Relaxed crystal structures

LaY3O6 (Ia-3), relaxed in r2SCAN+rVV10:
{"group": "Ia-3", "cell": {"a": 10.774}, "sites": [["La", "8a", 0, 0, 0], ["Y", "24d", 0.2786, 0, 0.25], ["O", "48e", 0.1045, 0.1466, 0.6312]]}

La2O2(O2) (C2/m), relaxed in r2SCAN+rVV10:
{"group": "C2/m", "cell": {"a": 6.791, "b": 4.117, "c": 6.647, "beta": 97.71}, "sites": [["La", "4i", 0.2003, 0, 0.2317], ["O", "4i", 0.1535, 0, 0.8609], ["O", "4i", 0.427, 0, 0.5735]]}

La3YO6 (R-3), relaxed in r2SCAN+rVV10:
{"group": "R-3", "cell": {"a": 10.12, "c": 11.739}, "sites": [["La", "18f", 0.0385, 0.2662, 0.2087], ["Y", "3a", 0, 0, 0], ["Y", "3b", 0, 0, 0.5], ["O", "18f", 0.0274, 0.1846, 0.8776], ["O", "18f", 0.0298, 0.212, 0.4056]]}

Y2O3 (C2/m), relaxed in r2SCAN+rVV10:
{"group": "C2/m", "cell": {"a": 13.882, "b": 3.483, "c": 8.591, "beta": 100.08}, "sites": [["Y", "4i", 0.1353, 0, 0.4873], ["Y", "4i", 0.1902, 0, 0.137], ["Y", "4i", 0.4667, 0, 0.187], ["O", "2a", 0, 0, 0], ["O", "4i", 0.0288, 0, 0.6566], ["O", "4i", 0.2938, 0, 0.376], ["O", "4i", 0.3254, 0, 0.03], ["O", "4i", 0.3721, 0, 0.7172]]}

Y2O2(O2) (C2/m), relaxed in r2SCAN+rVV10:
{"group": "C2/m", "cell": {"a": 6.601, "b": 3.776, "c": 6.18, "beta": 97.3}, "sites": [["Y", "4i", 0.1913, 0, 0.2299], ["O", "4i", 0.1484, 0, 0.8548], ["O", "4i", 0.4126, 0, 0.5639]]}

LaYO2(O2) (Cm), relaxed in r2SCAN+rVV10:
{"group": "Cm", "cell": {"a": 6.638, "b": 3.974, "c": 6.433, "beta": 97.95}, "sites": [["La", "2a", 0, 0, 0], ["Y", "2a", 0.3978, 0, 0.4623], ["O", "2a", 0.0518, 0, 0.388], ["O", "2a", 0.3546, 0, 0.1064], ["O", "2a", 0.6237, 0, 0.7881], ["O", "2a", 0.782, 0, 0.6458]]}

LaY7O12 (C2/c), relaxed in r2SCAN+rVV10:
{"group": "C2/c", "cell": {"a": 15.046, "b": 10.679, "c": 10.67, "beta": 134.76}, "sites": [["La", "4a", 0, 0, 0], ["Y", "4b", 0, 0.5, 0], ["Y", "4e", 0, 0.2236, 0.25], ["Y", "4e", 0, 0.7152, 0.25], ["Y", "8f", 0.2195, 0.2513, 0.7212], ["Y", "8f", 0.2463, 0.4981, 0.5269], ["O", "8f", 0.0966, 0.3719, 0.4576], ["O", "8f", 0.1067, 0.1332, 0.7556], ["O", "8f", 0.1277, 0.3583, 0.0296], ["O", "8f", 0.1333, 0.1455, 0.238], ["O", "8f", 0.1408, 0.4041, 0.7699], ["O", "8f", 0.1465, 0.107, 0.5148]]}

LaO(O2) (Cmcm), relaxed in r2SCAN+rVV10:
{"group": "Cmcm", "cell": {"a": 4.073, "b": 12.774, "c": 4.073}, "sites": [["La", "4c", 0, 0.1528, 0.25], ["O", "4c", 0, 0.7409, 0.25], ["O", "8g", 0.1621, 0.4433, 0.25]]}
